Relaxed structures from a DFT study of the Frank partial of vacancy type in InAs (F-43m)

They can include metastable forms and reference structures, such as a clean host or a free molecule. Learned potentials proposed many of the starting structures, and made any amorphous part.

A clean dipole's atoms and cell (154 As and 154 In atoms), relaxed in r2SCAN:
308
Lattice="22.7146 -22.9165 -2.1154 21.8449 22.9165 2.1131 0 0 8.6403" pbc="T T T"
In 30.746 -8.194 -0.059
As 35.514 -7.864 -0.075
In 10.978 -3.934 -0.087
In 32.863 -3.913 -0.061
In 28.175 -1.422 -0.056
As 20.445 -19.729 0.04
In 23.009 -18.93 0.039
As 23.179 -16.282 0.023
In 25.736 -15.467 0.01
In 18.174 -15.164 0.032
As 25.808 -12.815 -0.002
As 18.226 -12.514 0.027
In 28.352 -11.964 -0.031
In 20.767 -11.802 0.016
In 13.279 -11.218 0.046
As 28.321 -9.298 -0.024
As 20.785 -9.161 0.017
In 23.304 -8.389 0.002
In 15.852 -7.963 0.014
In 8.367 -7.182 0.021
In 37.886 -6.608 -0.031
As 23.273 -5.75 0.011
As 30.744 -5.555 -0.007
As 15.877 -5.328 0.011
In 25.768 -4.948 -0.002
In 18.412 -4.651 0.025
As 8.427 -4.523 0.013
As 37.962 -3.906 -0.03
In 3.557 -3.201 0.025
In 40.503 -2.991 -0.016
As 25.732 -2.315 0.017
In 20.924 -1.243 0.036
As 40.664 -0.317 -0.005
As 13.294 -8.568 0.07
As 18.424 -2.027 0.055
In 13.49 -0.674 0.052
As 3.772 -0.539 0.063
In 11.703 3.934 0.478
As 13.505 1.848 1.043
In 10.314 8.201 1.841
As 15.178 8.441 1.995
In 29.572 -15.467 2.138
As 32.062 -8.781 2.12
In 27.035 -8.485 2.14
In 34.222 -7.121 2.07
As 34.31 -4.399 2.085
In 36.679 -3.006 2.126
As 29.389 -2.28 2.105
In 42.003 0.531 2.148
As 8.109 6.573 2.081
As 37.472 7.064 2.147
As 22.504 8.361 2.132
In 32.525 8.47 2.142
In 25.017 9.129 2.142
In 17.622 9.35 2.118
As 10.422 10.859 2.055
As 32.559 11.114 2.139
As 25.077 11.762 2.13
As 17.667 11.982 2.095
In 12.686 12.353 2.058
In 27.617 12.443 2.139
In 20.159 12.834 2.113
As 27.665 15.091 2.13
As 20.221 15.478 2.106
In 22.743 16.286 2.121
As 22.854 18.934 2.121
As 24.277 -19.831 2.2
In 19.181 -18.829 2.2
As 27.011 -16.347 2.175
As 19.361 -16.162 2.189
In 21.91 -15.393 2.179
As 29.617 -12.772 2.156
As 21.986 -12.742 2.172
As 14.486 -12.206 2.19
In 24.521 -11.952 2.152
In 17.032 -11.539 2.188
In 32.014 -11.475 2.237
As 24.525 -9.306 2.158
As 17.044 -8.894 2.189
As 9.533 -8.176 2.188
In 19.586 -8.221 2.178
In 12.066 -7.507 2.189
As 26.971 -5.85 2.151
As 19.589 -5.586 2.186
In 29.401 -4.881 2.152
As 12.069 -4.823 2.198
In 22.095 -4.817 2.176
In 14.67 -4.446 2.174
As 4.78 -4.167 2.176
In 7.34 -3.458 2.182
As 22.102 -2.181 2.183
As 14.616 -1.833 2.173
In 24.585 -1.371 2.179
In 17.175 -1.125 2.195
As 7.695 -0.787 2.184
As 36.812 -0.254 2.153
In 5.197 0.306 2.178
As 32.212 0.74 2.192
As 24.668 1.256 2.174
As 17.437 1.467 2.208
In 27.174 2.061 2.164
In 19.91 2.314 2.18
As 5.405 2.987 2.174
In 7.971 3.827 2.172
As 34.797 3.822 2.176
In 37.356 4.404 2.17
As 27.303 4.667 2.166
As 19.885 4.936 2.178
In 29.868 5.256 2.206
In 22.394 5.734 2.162
In 14.991 5.858 2.228
As 29.958 7.885 2.16
As 12.434 5.218 2.808
In 34.709 1.263 2.948
In 31.759 -1.661 3.058
As 13.647 1.669 3.529
As 11.741 7.373 3.895
As 35.526 -7.838 4.221
In 13.909 9.044 4.181
As 13.972 11.69 4.232
In 16.383 12.794 4.248
As 16.458 15.459 4.241
As 23.162 -16.289 4.342
In 25.71 -15.474 4.324
In 18.179 -15.165 4.347
As 25.768 -12.82 4.321
As 18.233 -12.516 4.342
In 28.291 -11.961 4.298
In 20.776 -11.803 4.337
In 13.28 -11.216 4.334
As 28.313 -9.291 4.301
As 20.787 -9.162 4.336
As 13.294 -8.565 4.309
In 23.307 -8.395 4.323
In 30.719 -8.136 4.27
In 37.903 -6.605 4.283
As 23.278 -5.756 4.332
As 30.718 -5.515 4.324
In 25.774 -4.954 4.314
In 18.404 -4.65 4.346
In 32.868 -3.92 4.281
As 37.971 -3.906 4.281
In 3.556 -3.205 4.326
In 40.518 -3.005 4.304
As 25.725 -2.323 4.34
As 18.42 -2.026 4.334
In 28.169 -1.439 4.262
In 20.92 -1.234 4.328
As 3.771 -0.542 4.291
As 40.722 -0.337 4.323
In 1.283 0.433 4.305
In 38.212 0.546 4.322
As 28.362 1.156 4.319
In 30.934 1.682 4.345
In 16.131 2.408 4.265
As 9.18 2.715 4.343
As 38.478 3.283 4.318
In 4.129 3.91 4.328
As 31.09 4.306 4.349
As 23.587 4.803 4.325
In 33.675 4.896 4.327
In 26.101 5.576 4.322
As 33.713 7.526 4.315
In 36.293 8.063 4.309
As 26.214 8.197 4.303
As 18.822 8.459 4.283
In 28.764 8.843 4.315
In 21.315 9.285 4.295
As 28.812 11.481 4.302
As 21.373 11.922 4.278
In 31.372 12.087 4.304
In 23.887 12.712 4.29
As 23.962 15.357 4.283
In 26.503 16.091 4.293
In 18.962 16.358 4.261
As 19.056 19.014 4.257
In 21.603 19.846 4.275
As 21.781 22.504 4.278
As 20.445 -19.733 4.361
In 23.007 -18.939 4.361
In 15.847 -7.939 4.356
In 8.365 -7.175 4.351
As 15.861 -5.298 4.367
As 8.418 -4.515 4.364
In 13.56 -0.836 4.389
As 20.987 1.392 4.389
In 23.5 2.176 4.356
As 16.204 4.999 4.391
In 18.698 5.839 4.353
In 10.969 -3.932 4.486
In 8.814 0.057 4.471
In 11.792 3.29 4.535
As 11.06 -1.327 5.259
In 34.722 1.248 5.778
In 32.044 -11.514 6.259
In 10.76 6.914 6.349
As 10.721 10.518 6.331
In 12.585 12.402 6.345
In 29.552 -15.488 6.439
As 29.629 -12.789 6.427
As 32.066 -8.815 6.402
In 34.235 -7.164 6.386
As 34.327 -4.437 6.409
In 36.685 -3.028 6.441
As 29.385 -2.27 6.431
As 8.105 6.423 6.401
As 15.111 8.322 6.392
In 17.56 9.302 6.429
As 25.081 11.761 6.45
As 17.637 11.947 6.415
In 20.133 12.817 6.432
As 20.207 15.466 6.426
In 22.732 16.279 6.438
As 22.85 18.929 6.435
As 24.279 -19.832 6.525
In 19.191 -18.817 6.52
As 26.996 -16.352 6.477
As 19.363 -16.152 6.512
In 21.913 -15.39 6.506
As 21.986 -12.74 6.499
As 14.464 -12.19 6.51
In 24.519 -11.95 6.49
In 17.024 -11.564 6.502
As 24.524 -9.305 6.483
As 17.045 -8.922 6.5
In 27.033 -8.48 6.464
As 9.553 -8.177 6.506
In 19.584 -8.227 6.497
In 12.134 -7.683 6.51
As 26.967 -5.846 6.478
As 19.585 -5.593 6.502
As 12.2 -5.058 6.516
In 29.392 -4.87 6.498
In 22.092 -4.817 6.49
In 14.698 -4.288 6.527
As 4.733 -4.178 6.498
In 7.275 -3.45 6.516
As 22.07 -2.182 6.498
In 24.563 -1.383 6.5
In 17.34 -1.057 6.516
As 7.382 -0.759 6.541
As 36.829 -0.274 6.495
In 4.974 0.319 6.497
In 42.03 0.524 6.492
As 32.205 0.766 6.522
As 24.71 1.241 6.495
In 27.206 2.057 6.493
In 19.707 2.327 6.517
As 5.377 2.957 6.487
In 7.962 3.755 6.503
As 34.8 3.827 6.481
In 37.358 4.408 6.465
As 27.303 4.666 6.48
As 19.892 4.94 6.515
In 29.869 5.256 6.487
In 14.837 5.715 6.541
In 22.406 5.724 6.492
As 37.476 7.067 6.471
As 29.958 7.885 6.477
As 22.512 8.353 6.453
In 32.525 8.471 6.486
In 25.022 9.128 6.461
As 32.559 11.115 6.47
In 27.62 12.443 6.461
As 27.666 15.09 6.457
As 14.799 -1.631 6.572
As 17.16 1.551 6.558
As 12.381 4.644 6.674
In 31.78 -1.663 7.323
As 11.054 -1.325 7.773
In 13.797 9.189 8.488
As 13.974 11.798 8.502
In 8.864 0.12 8.574
In 38.153 0.641 8.645
As 20.998 1.383 8.624
In 23.504 2.175 8.634
As 38.477 3.336 8.637
In 4.133 3.905 8.641
In 33.644 4.809 8.648
In 26.113 5.577 8.642
As 11.918 7.392 8.621
As 33.717 7.463 8.635
In 36.281 8.069 8.629
As 26.211 8.197 8.625
As 18.81 8.455 8.593
In 28.762 8.832 8.636
In 21.307 9.275 8.603
As 28.806 11.47 8.623
As 21.365 11.914 8.592
In 31.358 12.094 8.623
In 23.88 12.702 8.606
In 16.405 12.826 8.574
As 23.947 15.346 8.601
As 16.467 15.486 8.568
In 26.483 16.082 8.611
In 18.972 16.374 8.586
As 19.068 19.028 8.587
In 21.618 19.857 8.597
As 21.827 22.514 8.603
In 1.288 0.432 8.671
As 28.397 1.168 8.655
In 30.976 1.727 8.675
As 9.23 2.811 8.697
As 31.054 4.337 8.672
As 23.599 4.801 8.651
As 16.155 4.973 8.693
In 18.657 5.835 8.663
In 16.039 2.386 8.844

A clean dipole's atoms and cell (156 As and 156 In atoms), relaxed in r2SCAN:
312
Lattice="23.7737 -22.7975 -2.3106 21.3783 22.7975 1.987 0 0 8.6403" pbc="T T T"
As 39.713 -4.085 -0.355
In 34.735 -3.598 -0.369
In 42.217 -3.118 -0.357
As 37.235 -7.898 -0.311
As 22.211 -19.697 -0.181
In 24.757 -18.834 -0.186
As 24.804 -16.181 -0.177
In 19.7 -15.299 -0.157
In 27.325 -15.272 -0.194
As 27.37 -12.612 -0.185
In 22.283 -11.837 -0.16
In 29.848 -11.59 -0.205
As 29.91 -8.924 -0.193
In 24.813 -8.341 -0.167
In 32.313 -7.701 -0.221
As 32.416 -5.039 -0.178
In 27.277 -4.806 -0.163
In 14.885 -1.108 -0.177
As 17.144 -16.058 -0.14
As 19.75 -12.645 -0.141
In 14.752 -11.34 -0.108
As 22.306 -9.198 -0.148
As 14.732 -8.693 -0.09
In 17.323 -8.18 -0.119
In 9.697 -7.134 -0.067
As 24.8 -5.712 -0.149
As 17.342 -5.576 -0.111
In 19.858 -4.816 -0.132
As 9.639 -4.438 -0.051
As 19.953 -2.203 -0.125
As 27.087 -2.205 -0.102
In 22.385 -1.313 -0.117
In 29.487 -1.227 -0.06
In 12.212 -3.929 0.037
In 4.716 -3.133 -0.036
As 4.682 -0.459 -0.027
As 29.343 1.361 -0.002
As 12.188 -1.226 0.132
In 31.897 1.798 0.344
In 36.021 0.346 1.637
As 38.529 -0.512 1.711
In 35.94 -7.117 1.849
As 36.012 -4.415 1.796
In 38.43 -3.222 1.803
In 43.541 0.438 1.779
In 38.432 4.038 1.824
As 31.139 -12.415 1.947
In 33.503 -11.129 1.921
As 33.602 -8.457 1.931
As 16.25 -2.082 1.875
As 35.875 3.173 1.856
In 33.605 8.225 1.887
As 33.553 10.907 1.9
As 26.059 -19.69 1.969
In 20.912 -18.829 1.98
As 20.978 -16.176 1.999
As 28.613 -16.123 1.962
In 23.515 -15.331 1.984
In 15.973 -14.996 2.027
As 23.564 -12.684 1.995
In 26.078 -11.787 1.976
In 18.53 -11.708 2.027
As 18.542 -9.08 2.045
As 26.112 -9.144 1.988
In 21.07 -8.315 2.021
In 28.592 -8.161 1.967
As 21.067 -5.691 2.037
As 28.61 -5.525 1.991
In 23.561 -4.85 2.018
In 16.125 -4.658 2.039
In 31.048 -4.431 1.993
In 18.722 -1.277 1.967
As 18.687 1.329 2.006
In 21.106 2.234 2.033
In 8.59 4.151 2.036
As 20.983 4.852 2.045
In 15.921 5.432 2.047
As 30.983 7.886 2.021
As 15.924 8.068 2.042
In 10.918 8.27 2.037
As 23.438 8.343 2.031
In 18.385 9.099 2.031
In 25.949 9.145 2.027
As 18.417 11.742 2.014
As 25.958 11.767 1.995
In 13.384 12.22 2.024
In 28.52 12.417 1.975
In 20.917 12.674 2.004
As 28.507 15.066 1.956
As 20.961 15.319 1.981
In 15.893 16.036 1.988
In 23.488 16.185 1.971
As 23.545 18.832 1.956
As 15.961 -12.331 2.055
As 10.91 -8.171 2.09
In 13.507 -7.699 2.064
As 13.514 -5.056 2.083
As 5.987 -4.047 2.13
In 8.552 -3.259 2.119
As 23.489 -2.227 2.065
As 30.876 -1.832 2.09
In 25.928 -1.329 2.073
As 0.902 -0.431 2.121
In 6.005 0.425 2.11
As 25.795 1.282 2.109
In 13.847 1.698 2.095
As 6.098 3.126 2.096
As 13.506 4.294 2.08
As 28.349 4.777 2.079
In 30.923 5.271 2.124
In 23.455 5.72 2.057
As 8.604 6.876 2.063
As 11.016 10.941 2.058
As 8.505 -0.501 2.164
In 28.205 2.193 2.159
As 12.05 -0.282 2.393
In 32.679 0.064 2.543
As 34.888 -0.865 3.765
In 34.734 -3.596 3.949
As 42.26 -0.449 3.931
In 39.757 0.448 3.887
As 37.235 -7.899 4.012
As 39.713 -4.086 3.966
In 42.218 -3.12 3.963
As 39.734 3.133 3.975
In 34.791 4.426 4.048
As 34.802 7.143 4.035
As 22.21 -19.696 4.137
In 24.756 -18.834 4.129
As 24.802 -16.18 4.14
In 27.323 -15.27 4.122
As 27.369 -12.61 4.132
In 29.846 -11.586 4.104
As 29.907 -8.92 4.121
In 32.311 -7.698 4.091
As 32.414 -5.036 4.139
As 29.746 11.458 4.134
In 32.34 11.95 4.068
As 17.179 15.205 4.149
As 24.764 15.321 4.133
In 27.319 16.081 4.117
In 19.678 16.162 4.14
As 19.729 18.816 4.116
In 22.261 19.705 4.115
As 17.146 -16.063 4.178
In 19.702 -15.305 4.165
As 19.754 -12.652 4.18
In 22.286 -11.844 4.161
In 14.749 -11.312 4.22
As 22.315 -9.206 4.173
As 14.709 -8.656 4.248
In 24.82 -8.345 4.154
In 17.302 -8.153 4.198
As 24.806 -5.718 4.172
As 17.32 -5.539 4.211
In 19.843 -4.783 4.193
In 27.282 -4.813 4.159
As 19.809 -2.166 4.188
As 27.117 -2.211 4.221
As 12.97 -1.58 4.183
In 22.273 -1.309 4.199
In 15.536 -1.176 4.183
In 9.924 0.621 4.229
As 22.218 1.315 4.215
As 15.318 1.369 4.192
In 17.693 2.289 4.208
As 9.877 3.379 4.217
As 17.321 4.846 4.204
As 24.66 4.825 4.222
In 12.117 4.921 4.204
In 27.145 5.654 4.234
In 19.779 5.753 4.208
As 12.198 7.581 4.212
In 7.324 7.687 4.248
As 27.177 8.259 4.191
As 19.712 8.362 4.194
In 14.6 8.792 4.198
In 29.753 8.826 4.18
In 22.207 9.23 4.191
As 14.675 11.453 4.187
As 22.209 11.857 4.166
In 17.122 12.544 4.173
In 24.732 12.683 4.155
In 9.709 -7.102 4.254
As 9.702 -4.396 4.275
In 12.322 -4.147 4.28
In 4.71 -3.122 4.285
In 29.51 -1.227 4.261
As 4.717 -0.445 4.283
In 2.205 0.442 4.276
As 29.366 1.361 4.32
In 24.648 2.206 4.254
In 4.824 4.002 4.268
As 32.155 4.347 4.284
In 31.919 1.796 4.677
As 11.902 -0.246 5.855
As 38.528 -0.511 6.032
In 36.019 0.345 5.955
As 36.011 -4.411 6.115
In 38.43 -3.22 6.123
In 43.544 0.439 6.094
In 38.432 4.034 6.144
In 33.495 -11.106 6.237
As 33.596 -8.44 6.249
In 35.939 -7.112 6.169
In 13.685 1.706 6.175
As 35.874 3.171 6.176
In 33.608 8.226 6.207
As 33.555 10.908 6.219
As 26.047 -19.69 6.289
In 20.915 -18.83 6.302
As 20.98 -16.177 6.321
As 28.603 -16.118 6.281
In 23.518 -15.332 6.306
In 15.972 -15.002 6.342
As 23.566 -12.685 6.319
As 31.129 -12.39 6.265
In 26.081 -11.789 6.298
In 18.53 -11.707 6.34
As 18.54 -9.077 6.347
As 26.114 -9.145 6.312
In 21.069 -8.316 6.33
In 28.596 -8.167 6.291
As 21.071 -5.692 6.339
As 28.612 -5.53 6.316
In 23.563 -4.848 6.332
In 31.049 -4.435 6.317
As 23.485 -2.225 6.336
As 13.494 4.312 6.332
As 30.985 7.888 6.34
In 25.953 9.151 6.349
As 18.416 11.742 6.334
As 25.967 11.775 6.316
In 28.53 12.428 6.295
In 20.916 12.674 6.325
As 28.521 15.08 6.275
As 20.961 15.319 6.301
In 15.893 16.035 6.309
In 23.488 16.186 6.292
As 23.543 18.834 6.277
As 15.964 -12.339 6.365
As 10.912 -8.166 6.407
In 13.498 -7.65 6.43
In 16.105 -4.677 6.387
As 5.987 -4.051 6.439
In 8.548 -3.245 6.435
As 30.875 -1.836 6.422
In 18.743 -1.272 6.415
In 25.924 -1.326 6.368
As 8.476 -0.505 6.354
As 0.906 -0.431 6.431
As 18.713 1.332 6.397
As 25.789 1.284 6.412
In 21.127 2.239 6.4
As 6.098 3.121 6.434
In 8.597 4.133 6.424
As 28.349 4.777 6.396
As 20.987 4.856 6.374
In 30.924 5.273 6.441
In 15.922 5.428 6.359
In 23.458 5.724 6.381
As 8.607 6.864 6.42
As 15.922 8.065 6.355
In 10.921 8.261 6.398
As 23.442 8.347 6.354
In 18.382 9.098 6.352
As 11.018 10.934 6.394
In 13.384 12.219 6.35
As 13.481 -4.993 6.514
As 16.281 -2.102 6.469
In 5.989 0.418 6.471
In 28.2 2.193 6.465
In 32.681 0.055 6.878
As 34.894 -0.867 8.087
As 42.265 -0.448 8.25
In 39.76 0.449 8.207
As 39.736 3.134 8.296
As 15.021 1.437 8.429
In 34.787 4.422 8.368
As 34.8 7.14 8.355
In 32.347 11.954 8.386
In 27.316 16.078 8.436
As 19.729 18.816 8.437
In 22.26 19.705 8.436
As 22.281 1.307 8.543
In 17.479 2.215 8.512
In 12.168 4.806 8.533
As 17.281 4.801 8.524
As 24.673 4.834 8.542
In 19.743 5.721 8.528
As 12.225 7.499 8.538
As 19.697 8.337 8.512
As 27.184 8.265 8.511
In 14.601 8.774 8.519
In 29.759 8.831 8.499
In 22.193 9.216 8.51
As 14.677 11.44 8.507
As 29.752 11.464 8.455
As 22.203 11.846 8.485
In 17.121 12.541 8.494
In 24.726 12.676 8.474
As 17.178 15.202 8.47
As 24.762 15.316 8.452
In 19.677 16.162 8.46
In 2.182 0.442 8.6
In 9.731 0.353 8.555
In 24.695 2.218 8.579
As 9.942 3.203 8.552
In 4.805 4.007 8.585
As 32.15 4.348 8.604
In 27.157 5.66 8.553
In 7.302 7.722 8.562

A clean dipole's atoms and cell (154 As and 154 In atoms), relaxed in r2SCAN:
308
Lattice="22.5976 -22.9493 -2.3287 21.9044 22.9493 2.297 0 0 8.6403" pbc="T T T"
In 22.912 -18.958 -0.159
In 10.945 -3.975 -0.196
As 20.348 -19.748 -0.143
As 23.104 -16.309 -0.135
In 25.664 -15.508 -0.145
In 18.106 -15.188 -0.116
As 25.743 -12.851 -0.079
As 18.178 -12.54 -0.095
In 20.719 -11.82 -0.096
In 13.225 -11.249 -0.074
As 20.74 -9.177 -0.074
In 23.259 -8.407 -0.062
In 15.809 -7.975 -0.089
As 35.452 -7.757 -0.08
In 8.33 -7.217 -0.075
In 37.843 -6.545 -0.059
As 15.835 -5.339 -0.087
In 18.367 -4.653 -0.059
As 8.394 -4.561 -0.077
As 37.911 -3.854 -0.052
In 40.458 -2.961 -0.057
In 28.121 -1.435 -0.067
In 13.518 -0.83 -0.079
In 28.282 -12.008 -0.044
As 28.289 -9.335 -0.021
As 13.255 -8.602 -0.037
As 23.236 -5.766 -0.043
In 25.73 -4.963 -0.023
In 32.805 -3.888 0.006
In 3.548 -3.231 -0.037
As 25.68 -2.329 -0.007
As 18.374 -2.025 -0.031
In 20.873 -1.234 -0.018
As 3.77 -0.571 0.01
As 40.62 -0.292 -0.036
In 30.717 -8.22 0.078
As 30.713 -5.576 0.062
As 13.576 1.671 0.805
As 12.027 5.307 1.841
In 10.546 7.93 1.932
As 24.171 -19.867 1.993
In 19.091 -18.846 2.022
As 26.935 -16.404 2.007
As 19.291 -16.183 2.038
In 29.511 -15.578 1.983
In 21.843 -15.416 2.029
As 29.571 -12.874 2.128
As 21.931 -12.763 2.064
As 14.433 -12.234 2.068
In 24.465 -11.976 2.076
In 16.981 -11.564 2.064
As 24.472 -9.329 2.099
As 17.005 -8.921 2.079
In 26.979 -8.507 2.122
As 9.495 -8.218 2.087
In 19.544 -8.231 2.089
In 12.027 -7.543 2.083
In 34.163 -7.135 2.103
As 26.924 -5.87 2.138
As 19.551 -5.594 2.101
As 12.042 -4.863 2.089
In 22.057 -4.824 2.119
In 14.645 -4.484 2.101
As 34.28 -4.403 2.116
As 4.758 -4.204 2.113
In 7.318 -3.504 2.104
In 36.632 -2.973 2.115
As 29.315 -2.275 2.113
As 22.058 -2.186 2.127
As 14.589 -1.879 2.108
In 17.131 -1.111 2.108
As 7.677 -0.84 2.109
As 36.763 -0.224 2.146
In 5.193 0.272 2.124
In 41.963 0.547 2.116
As 17.388 1.486 2.101
In 19.86 2.322 2.137
As 5.41 2.951 2.14
In 7.989 3.745 2.097
As 19.816 4.947 2.139
In 14.633 5.853 2.106
As 8.19 6.491 2.133
In 17.517 9.358 2.146
In 32.007 -11.705 2.222
As 32.077 -8.941 2.232
In 29.34 -4.871 2.188
In 24.542 -1.378 2.159
As 32.162 0.764 2.199
As 24.62 1.251 2.155
In 27.129 2.047 2.167
As 34.761 3.839 2.201
In 37.322 4.422 2.189
As 27.251 4.657 2.185
In 29.819 5.253 2.235
In 22.33 5.734 2.166
As 37.461 7.078 2.186
As 29.933 7.881 2.213
As 22.484 8.362 2.189
As 15.045 8.457 2.17
In 32.503 8.468 2.19
In 24.999 9.127 2.202
As 32.563 11.11 2.208
As 25.089 11.76 2.223
In 27.628 12.44 2.222
In 20.188 12.847 2.239
As 27.689 15.086 2.232
In 22.783 16.3 2.248
As 10.691 10.783 2.349
As 17.695 12.002 2.25
In 12.711 12.525 2.268
As 20.261 15.498 2.254
As 22.903 18.95 2.264
In 31.696 -1.648 3.008
In 34.66 1.28 2.956
As 13.528 1.736 3.3
In 11.74 3.701 3.941
In 16.022 2.429 4.118
As 11.943 7.584 4.094
As 20.353 -19.751 4.179
In 22.917 -18.965 4.162
As 23.1 -16.314 4.184
In 25.656 -15.51 4.171
In 18.106 -15.185 4.198
As 25.737 -12.852 4.231
As 18.178 -12.538 4.221
In 20.72 -11.82 4.228
In 13.225 -11.249 4.213
As 20.744 -9.177 4.248
As 13.255 -8.602 4.2
As 18.378 -2.024 4.247
As 3.759 -0.567 4.233
As 9.21 2.717 4.247
As 16.041 5.03 4.21
In 28.267 -11.991 4.273
As 28.264 -9.322 4.281
In 23.264 -8.408 4.266
In 30.662 -8.162 4.291
In 15.811 -7.987 4.254
As 35.464 -7.751 4.276
In 8.332 -7.226 4.255
In 37.858 -6.543 4.262
As 23.236 -5.767 4.283
As 30.696 -5.534 4.328
As 15.842 -5.353 4.274
In 25.733 -4.97 4.303
In 18.37 -4.652 4.262
As 8.399 -4.571 4.273
In 32.805 -3.871 4.274
As 37.92 -3.856 4.27
In 3.543 -3.228 4.264
In 40.474 -2.977 4.266
As 25.679 -2.336 4.326
In 28.122 -1.448 4.289
In 20.877 -1.238 4.272
In 13.479 -0.768 4.251
As 40.679 -0.313 4.293
In 1.287 0.43 4.277
In 38.172 0.573 4.312
As 28.314 1.148 4.333
As 20.947 1.392 4.339
In 23.457 2.176 4.339
As 38.445 3.304 4.333
In 4.143 3.885 4.303
As 23.528 4.805 4.331
In 26.047 5.571 4.343
In 18.562 5.853 4.281
In 36.277 8.07 4.35
As 18.765 8.48 4.3
In 21.272 9.284 4.341
In 10.948 -3.98 4.376
In 8.832 0.052 4.368
In 30.885 1.68 4.364
As 31.047 4.304 4.378
In 33.633 4.904 4.355
As 33.695 7.532 4.361
As 26.189 8.192 4.36
In 28.741 8.84 4.371
In 13.826 9.326 4.368
As 28.816 11.475 4.382
As 14.027 11.923 4.447
As 21.396 11.925 4.39
In 31.377 12.081 4.374
In 23.909 12.713 4.387
In 16.47 12.906 4.409
As 23.993 15.36 4.404
As 16.524 15.559 4.424
In 26.533 16.088 4.398
In 19.033 16.423 4.412
As 19.12 19.073 4.424
In 21.669 19.885 4.421
As 21.849 22.542 4.433
As 11.03 -1.379 5.162
In 34.673 1.263 5.785
In 10.728 6.831 6.238
As 24.177 -19.864 6.322
In 19.101 -18.834 6.341
As 26.935 -16.394 6.322
In 29.503 -15.543 6.327
In 21.847 -15.411 6.349
As 19.294 -16.171 6.357
As 21.941 -12.759 6.385
As 29.571 -12.821 6.424
As 14.41 -12.218 6.388
In 24.478 -11.975 6.398
In 16.97 -11.592 6.387
As 24.489 -9.329 6.425
As 17.004 -8.952 6.404
As 9.515 -8.219 6.41
In 19.538 -8.238 6.407
In 12.096 -7.722 6.402
In 34.147 -7.045 6.415
As 19.543 -5.602 6.422
As 12.172 -5.1 6.412
In 22.048 -4.824 6.44
In 14.667 -4.318 6.406
As 34.242 -4.333 6.428
As 4.708 -4.216 6.43
In 7.251 -3.501 6.413
In 36.63 -2.975 6.429
As 29.352 -2.32 6.442
As 22.019 -2.187 6.45
As 14.77 -1.663 6.392
In 17.298 -1.042 6.427
As 7.357 -0.818 6.399
In 4.963 0.282 6.44
As 17.101 1.571 6.413
In 19.649 2.344 6.445
In 7.945 3.674 6.422
As 12.343 4.666 6.356
In 14.799 5.756 6.411
As 15.141 8.379 6.441
As 31.981 -8.711 6.478
In 27.001 -8.508 6.456
As 26.94 -5.872 6.465
In 29.382 -4.928 6.524
In 24.509 -1.389 6.478
As 36.793 -0.237 6.489
In 41.99 0.541 6.461
As 32.162 0.758 6.537
As 24.662 1.237 6.482
In 27.155 2.058 6.502
As 5.359 2.92 6.458
As 34.761 3.835 6.505
In 37.321 4.421 6.484
As 27.255 4.666 6.503
As 19.781 4.964 6.456
In 29.823 5.259 6.514
In 22.313 5.725 6.487
As 8.105 6.346 6.472
As 37.461 7.078 6.509
As 29.937 7.885 6.529
As 22.464 8.357 6.504
In 32.506 8.472 6.535
In 24.984 9.12 6.516
In 17.585 9.336 6.49
As 32.563 11.113 6.539
As 25.086 11.754 6.545
In 27.626 12.435 6.546
In 20.183 12.848 6.546
In 31.87 -11.37 6.632
As 17.692 11.989 6.552
As 27.689 15.082 6.56
As 20.255 15.5 6.57
In 22.78 16.301 6.563
As 22.898 18.951 6.576
In 12.792 12.536 6.674
As 10.709 10.782 6.907
In 31.714 -1.655 7.377
As 11.036 -1.376 7.675
As 11.397 8.639 8.051
In 8.794 0.005 8.461
In 1.302 0.432 8.645
In 38.113 0.669 8.642
As 20.935 1.396 8.567
In 23.445 2.175 8.615
As 9.162 2.652 8.573
In 11.73 3.47 8.638
In 4.15 3.889 8.628
As 23.529 4.804 8.645
As 16.046 5.045 8.632
In 18.564 5.846 8.629
In 13.968 9.283 8.583
As 28.353 1.156 8.656
In 30.928 1.739 8.679
In 16.05 2.442 8.704
As 38.444 3.358 8.654
As 31.012 4.346 8.697
In 33.604 4.816 8.674
In 26.05 5.572 8.663
As 33.7 7.467 8.681
In 36.265 8.076 8.67
As 26.181 8.192 8.677
As 18.787 8.471 8.659
In 28.735 8.825 8.69
In 21.285 9.287 8.673
As 28.811 11.462 8.703
As 21.383 11.927 8.708
In 31.363 12.088 8.696
In 23.897 12.707 8.705
In 16.533 12.928 8.726
As 23.977 15.352 8.722
As 16.538 15.576 8.748
In 26.513 16.079 8.717
In 19.048 16.432 8.738
In 21.686 19.895 8.745
As 14.128 11.884 8.792
As 19.135 19.082 8.756
As 21.896 22.55 8.763
